Relaxed structures from a DFT study of CH2N adsorbed on Mo(111)

They can include metastable forms and reference structures, such as a clean host or a free molecule. Learned potentials proposed many of the starting structures, and made any amorphous part.

A slab (CH2Mo84N), relaxed in rev-vdW-DF2 with the first 42 atoms held:
88
Lattice="11.7814 0 0 -5.8907 10.203 0 0 0 25" pbc="T T F"
Mo 9.257 0.486 6
Mo 1.683 1.943 6
Mo 5.891 3.401 6
Mo -1.683 4.859 6
Mo 2.525 6.316 6
Mo 6.732 7.774 6
Mo -0.841 9.231 6
Mo 6.732 0.972 6.909
Mo -0.841 2.429 6.909
Mo 3.366 3.887 6.909
Mo 7.574 5.344 6.909
Mo 0 6.802 6.909
Mo 4.208 8.26 6.909
Mo -3.366 9.717 6.909
Mo 0 0 7.818
Mo 4.208 1.458 7.818
Mo 8.415 2.915 7.818
Mo 0.842 4.373 7.818
Mo 5.049 5.83 7.818
Mo -2.525 7.288 7.818
Mo 1.683 8.745 7.818
Mo 9.257 0.486 8.727
Mo 1.683 1.943 8.727
Mo 5.891 3.401 8.727
Mo -1.683 4.859 8.727
Mo 2.525 6.316 8.727
Mo 6.732 7.774 8.727
Mo -0.841 9.231 8.727
Mo 6.732 0.972 9.636
Mo -0.841 2.429 9.636
Mo 3.366 3.887 9.636
Mo 7.574 5.344 9.636
Mo 0 6.802 9.636
Mo 4.208 8.26 9.636
Mo -3.366 9.717 9.636
Mo 0 0 10.545
Mo 4.208 1.458 10.545
Mo 8.415 2.915 10.545
Mo 0.842 4.373 10.545
Mo 5.049 5.83 10.545
Mo -2.525 7.288 10.545
Mo 1.683 8.745 10.545
Mo 9.257 0.487 11.469
Mo 1.679 1.946 11.468
Mo 5.896 3.402 11.467
Mo -1.681 4.858 11.471
Mo 2.524 6.315 11.465
Mo 6.731 7.776 11.465
Mo -0.844 9.232 11.464
Mo 6.733 0.971 12.396
Mo -0.851 2.43 12.37
Mo 3.359 3.885 12.398
Mo 7.574 5.336 12.395
Mo -0.002 6.8 12.395
Mo 4.213 8.259 12.395
Mo -3.375 9.713 12.392
Mo 11.759 0.022 13.308
Mo 4.209 1.458 13.293
Mo 8.449 2.911 13.312
Mo 0.819 4.353 13.309
Mo 5.046 5.825 13.29
Mo -2.527 7.298 13.292
Mo 1.673 8.742 13.292
Mo 9.26 0.463 14.238
Mo 1.677 1.937 14.214
Mo 5.885 3.398 14.281
Mo -1.688 4.895 14.255
Mo 2.52 6.324 14.252
Mo 6.729 7.778 14.262
Mo -0.849 9.248 14.279
Mo 6.749 0.969 15.021
Mo 3.342 3.885 15.023
Mo 7.578 5.348 15.016
Mo -0.003 6.801 15.024
Mo 4.203 8.233 15.027
Mo -3.386 9.716 15.029
Mo -0.835 2.429 15.155
Mo 4.208 1.463 15.74
Mo 5.043 5.823 15.743
Mo -2.539 7.297 15.748
Mo 1.649 8.742 15.744
Mo 8.346 2.933 15.758
Mo 0.849 4.411 15.798
Mo 5.923 10.112 15.885
N -0.305 1.481 16.954
C -0.051 2.787 17.299
H 1.054 3.012 17.477
H -0.688 3.237 18.077

A slab (CH2Mo84N), relaxed in rev-vdW-DF2 with the first 42 atoms held:
88
Lattice="11.7814 0 0 -5.8907 10.203 0 0 0 25" pbc="T T F"
Mo 9.257 0.486 6
Mo 1.683 1.943 6
Mo 5.891 3.401 6
Mo -1.683 4.859 6
Mo 2.525 6.316 6
Mo 6.732 7.774 6
Mo -0.841 9.231 6
Mo 6.732 0.972 6.909
Mo -0.841 2.429 6.909
Mo 3.366 3.887 6.909
Mo 7.574 5.344 6.909
Mo 0 6.802 6.909
Mo 4.208 8.26 6.909
Mo -3.366 9.717 6.909
Mo 0 0 7.818
Mo 4.208 1.458 7.818
Mo 8.415 2.915 7.818
Mo 0.842 4.373 7.818
Mo 5.049 5.83 7.818
Mo -2.525 7.288 7.818
Mo 1.683 8.745 7.818
Mo 9.257 0.486 8.727
Mo 1.683 1.943 8.727
Mo 5.891 3.401 8.727
Mo -1.683 4.859 8.727
Mo 2.525 6.316 8.727
Mo 6.732 7.774 8.727
Mo -0.841 9.231 8.727
Mo 6.732 0.972 9.636
Mo -0.841 2.429 9.636
Mo 3.366 3.887 9.636
Mo 7.574 5.344 9.636
Mo 0 6.802 9.636
Mo 4.208 8.26 9.636
Mo -3.366 9.717 9.636
Mo 0 0 10.545
Mo 4.208 1.458 10.545
Mo 8.415 2.915 10.545
Mo 0.842 4.373 10.545
Mo 5.049 5.83 10.545
Mo -2.525 7.288 10.545
Mo 1.683 8.745 10.545
Mo 9.259 0.484 11.465
Mo 1.689 1.95 11.474
Mo 5.883 3.401 11.454
Mo -1.676 4.855 11.466
Mo 2.524 6.31 11.468
Mo 6.732 7.779 11.462
Mo -0.844 9.228 11.464
Mo 6.736 0.96 12.389
Mo -0.844 2.421 12.4
Mo 3.361 3.88 12.404
Mo 7.575 5.346 12.389
Mo 0.005 6.793 12.404
Mo 4.212 8.256 12.404
Mo -3.369 9.72 12.403
Mo 0.002 0.018 13.277
Mo 4.207 1.449 13.293
Mo 8.383 2.916 13.268
Mo 0.839 4.349 13.309
Mo 5.044 5.839 13.285
Mo -2.527 7.288 13.285
Mo 1.685 8.726 13.294
Mo 9.272 0.448 14.286
Mo 5.884 3.406 14.259
Mo -1.678 4.888 14.275
Mo 2.512 6.302 14.3
Mo 6.713 7.797 14.292
Mo -0.827 9.214 14.281
Mo 1.682 1.911 14.401
Mo 6.733 0.957 15.003
Mo -1.043 2.458 15.038
Mo 3.429 3.906 15.021
Mo 7.576 5.35 14.999
Mo 0.009 6.788 15.045
Mo 4.22 8.251 15.039
Mo -3.324 9.659 15.031
Mo 4.255 1.452 15.742
Mo 0.875 4.308 15.744
Mo 1.677 8.731 15.748
Mo 0.106 0.005 15.831
Mo 8.34 2.938 15.75
Mo 5.058 5.839 15.754
Mo -2.536 7.282 15.754
N 0.615 2.115 16.225
C 0.751 1.425 17.439
H 1.77 1.312 17.831
H -0.022 1.621 18.197

A slab (CH2Mo84N), relaxed in rev-vdW-DF2 with the first 42 atoms held:
88
Lattice="11.7814 0 0 -5.8907 10.203 0 0 0 25" pbc="T T F"
Mo 9.257 0.486 6
Mo 1.683 1.943 6
Mo 5.891 3.401 6
Mo -1.683 4.859 6
Mo 2.525 6.316 6
Mo 6.732 7.774 6
Mo -0.841 9.231 6
Mo 6.732 0.972 6.909
Mo -0.841 2.429 6.909
Mo 3.366 3.887 6.909
Mo 7.574 5.344 6.909
Mo 0 6.802 6.909
Mo 4.208 8.26 6.909
Mo -3.366 9.717 6.909
Mo 0 0 7.818
Mo 4.208 1.458 7.818
Mo 8.415 2.915 7.818
Mo 0.842 4.373 7.818
Mo 5.049 5.83 7.818
Mo -2.525 7.288 7.818
Mo 1.683 8.745 7.818
Mo 9.257 0.486 8.727
Mo 1.683 1.943 8.727
Mo 5.891 3.401 8.727
Mo -1.683 4.859 8.727
Mo 2.525 6.316 8.727
Mo 6.732 7.774 8.727
Mo -0.841 9.231 8.727
Mo 6.732 0.972 9.636
Mo -0.841 2.429 9.636
Mo 3.366 3.887 9.636
Mo 7.574 5.344 9.636
Mo 0 6.802 9.636
Mo 4.208 8.26 9.636
Mo -3.366 9.717 9.636
Mo 0 0 10.545
Mo 4.208 1.458 10.545
Mo 8.415 2.915 10.545
Mo 0.842 4.373 10.545
Mo 5.049 5.83 10.545
Mo -2.525 7.288 10.545
Mo 1.683 8.745 10.545
Mo 9.254 0.485 11.451
Mo 1.684 1.944 11.464
Mo 5.898 3.397 11.472
Mo -1.686 4.863 11.467
Mo 2.534 6.319 11.461
Mo 6.729 7.774 11.474
Mo -0.854 9.23 11.471
Mo -0.845 2.424 12.315
Mo 6.723 0.968 12.388
Mo 3.372 3.883 12.4
Mo 7.57 5.328 12.419
Mo -0.008 6.796 12.397
Mo 4.217 8.256 12.385
Mo -3.383 9.711 12.421
Mo 11.752 0.032 13.32
Mo 4.208 1.444 13.305
Mo 8.447 2.894 13.322
Mo 0.856 4.394 13.283
Mo 5.06 5.828 13.307
Mo -2.551 7.293 13.316
Mo 1.662 8.728 13.282
Mo 9.213 0.445 14.17
Mo 1.69 1.924 14.237
Mo -1.718 4.866 14.241
Mo 5.909 3.392 14.288
Mo 2.532 6.321 14.257
Mo 6.718 7.795 14.29
Mo -0.869 9.223 14.287
Mo 6.746 0.975 15.027
Mo -0.752 2.542 14.997
Mo 3.359 3.881 15.019
Mo -0.01 6.781 15.023
Mo 4.208 8.278 15.025
Mo 7.577 5.289 15.065
Mo -3.437 9.728 15.068
Mo 4.202 1.453 15.747
Mo 1.663 8.723 15.73
Mo 11.516 0.095 15.849
Mo 0.855 4.398 15.781
Mo 5.056 5.823 15.752
Mo -2.551 7.289 15.753
Mo 8.531 2.672 15.856
N 10.355 1.773 16.791
C -0.543 2.793 17.258
H 0.368 2.443 17.776
H -1.019 3.647 17.773

A slab (CH2Mo84N), relaxed in rev-vdW-DF2 with the first 42 atoms held:
88
Lattice="11.7814 0 0 -5.8907 10.203 0 0 0 25" pbc="T T F"
Mo 9.257 0.486 6
Mo 1.683 1.943 6
Mo 5.891 3.401 6
Mo -1.683 4.859 6
Mo 2.525 6.316 6
Mo 6.732 7.774 6
Mo -0.841 9.231 6
Mo 6.732 0.972 6.909
Mo -0.841 2.429 6.909
Mo 3.366 3.887 6.909
Mo 7.574 5.344 6.909
Mo 0 6.802 6.909
Mo 4.208 8.26 6.909
Mo -3.366 9.717 6.909
Mo 0 0 7.818
Mo 4.208 1.458 7.818
Mo 8.415 2.915 7.818
Mo 0.842 4.373 7.818
Mo 5.049 5.83 7.818
Mo -2.525 7.288 7.818
Mo 1.683 8.745 7.818
Mo 9.257 0.486 8.727
Mo 1.683 1.943 8.727
Mo 5.891 3.401 8.727
Mo -1.683 4.859 8.727
Mo 2.525 6.316 8.727
Mo 6.732 7.774 8.727
Mo -0.841 9.231 8.727
Mo 6.732 0.972 9.636
Mo -0.841 2.429 9.636
Mo 3.366 3.887 9.636
Mo 7.574 5.344 9.636
Mo 0 6.802 9.636
Mo 4.208 8.26 9.636
Mo -3.366 9.717 9.636
Mo 0 0 10.545
Mo 4.208 1.458 10.545
Mo 8.415 2.915 10.545
Mo 0.842 4.373 10.545
Mo 5.049 5.83 10.545
Mo -2.525 7.288 10.545
Mo 1.683 8.745 10.545
Mo 9.256 0.487 11.466
Mo 1.688 1.95 11.456
Mo 5.886 3.407 11.469
Mo -1.686 4.862 11.462
Mo 2.527 6.311 11.476
Mo 6.725 7.77 11.462
Mo -0.836 9.231 11.46
Mo 6.728 0.962 12.403
Mo -0.851 2.425 12.388
Mo 3.365 3.888 12.405
Mo 7.566 5.337 12.403
Mo 0.007 6.797 12.405
Mo 4.203 8.257 12.401
Mo -3.363 9.709 12.389
Mo 0.012 0.022 13.267
Mo 4.213 1.452 13.285
Mo 8.393 2.917 13.292
Mo 0.83 4.371 13.291
Mo 5.026 5.839 13.308
Mo -2.53 7.285 13.284
Mo 1.692 8.731 13.276
Mo 9.208 0.48 14.283
Mo 1.681 1.941 14.264
Mo 5.882 3.415 14.302
Mo -1.714 4.853 14.275
Mo 6.749 7.75 14.268
Mo -0.819 9.23 14.293
Mo 2.493 6.324 14.405
Mo 6.71 0.96 15.04
Mo -0.862 2.429 15.001
Mo 3.346 3.816 15.019
Mo 7.55 5.334 15.047
Mo -0.078 6.784 15.032
Mo 4.325 8.409 15.041
Mo -3.366 9.705 15
Mo 0.048 0.042 15.747
Mo 8.401 2.911 15.746
Mo 0.802 4.321 15.74
Mo 4.974 5.819 15.744
Mo 4.202 1.436 15.751
Mo -2.537 7.293 15.752
Mo 1.625 8.64 15.832
N 3.196 7.148 16.226
C 2.532 7.366 17.441
H 1.93 6.536 17.832
H 3.085 7.941 18.197

A slab (CH2Mo84N), relaxed in rev-vdW-DF2 with the first 42 atoms held:
88
Lattice="11.7814 0 0 -5.8907 10.203 0 0 0 25" pbc="T T F"
Mo 9.257 0.486 6
Mo 1.683 1.943 6
Mo 5.891 3.401 6
Mo -1.683 4.859 6
Mo 2.525 6.316 6
Mo 6.732 7.774 6
Mo -0.841 9.231 6
Mo 6.732 0.972 6.909
Mo -0.841 2.429 6.909
Mo 3.366 3.887 6.909
Mo 7.574 5.344 6.909
Mo 0 6.802 6.909
Mo 4.208 8.26 6.909
Mo -3.366 9.717 6.909
Mo 0 0 7.818
Mo 4.208 1.458 7.818
Mo 8.415 2.915 7.818
Mo 0.842 4.373 7.818
Mo 5.049 5.83 7.818
Mo -2.525 7.288 7.818
Mo 1.683 8.745 7.818
Mo 9.257 0.486 8.727
Mo 1.683 1.943 8.727
Mo 5.891 3.401 8.727
Mo -1.683 4.859 8.727
Mo 2.525 6.316 8.727
Mo 6.732 7.774 8.727
Mo -0.841 9.231 8.727
Mo 6.732 0.972 9.636
Mo -0.841 2.429 9.636
Mo 3.366 3.887 9.636
Mo 7.574 5.344 9.636
Mo 0 6.802 9.636
Mo 4.208 8.26 9.636
Mo -3.366 9.717 9.636
Mo 0 0 10.545
Mo 4.208 1.458 10.545
Mo 8.415 2.915 10.545
Mo 0.842 4.373 10.545
Mo 5.049 5.83 10.545
Mo -2.525 7.288 10.545
Mo 1.683 8.745 10.545
Mo 9.258 0.485 11.467
Mo 1.681 1.939 11.469
Mo 5.89 3.404 11.466
Mo -1.681 4.861 11.464
Mo 2.528 6.319 11.469
Mo 6.729 7.774 11.469
Mo -0.841 9.233 11.462
Mo 6.729 0.96 12.393
Mo -0.843 2.423 12.395
Mo 3.369 3.888 12.397
Mo 7.573 5.339 12.396
Mo 0.003 6.807 12.393
Mo 4.211 8.259 12.372
Mo -3.372 9.713 12.394
Mo 4.199 1.458 13.29
Mo 8.411 2.92 13.292
Mo 0.837 4.367 13.292
Mo 5.039 5.855 13.309
Mo -2.52 7.279 13.292
Mo 1.706 8.748 13.307
Mo 5.865 10.172 13.311
Mo 9.225 0.486 14.234
Mo 2.515 6.317 14.218
Mo 1.676 1.94 14.28
Mo 5.889 3.389 14.259
Mo -1.676 4.854 14.275
Mo 6.754 7.75 14.255
Mo -0.845 9.224 14.259
Mo 6.7 0.983 15.024
Mo -0.86 2.412 15.018
Mo 3.372 3.901 15.026
Mo 7.57 5.337 15.027
Mo 0.004 6.808 15.029
Mo -3.375 9.699 15.013
Mo 4.198 8.245 15.154
Mo 4.192 1.447 15.744
Mo 8.423 2.929 15.744
Mo 0.836 4.355 15.738
Mo -2.518 7.285 15.748
Mo 0.035 0.046 15.757
Mo 5.066 5.792 15.799
Mo 1.582 8.757 15.884
N 3.11 8.261 16.956
C 4.106 7.378 17.294
H 3.739 6.309 17.465
H 4.82 7.693 18.072
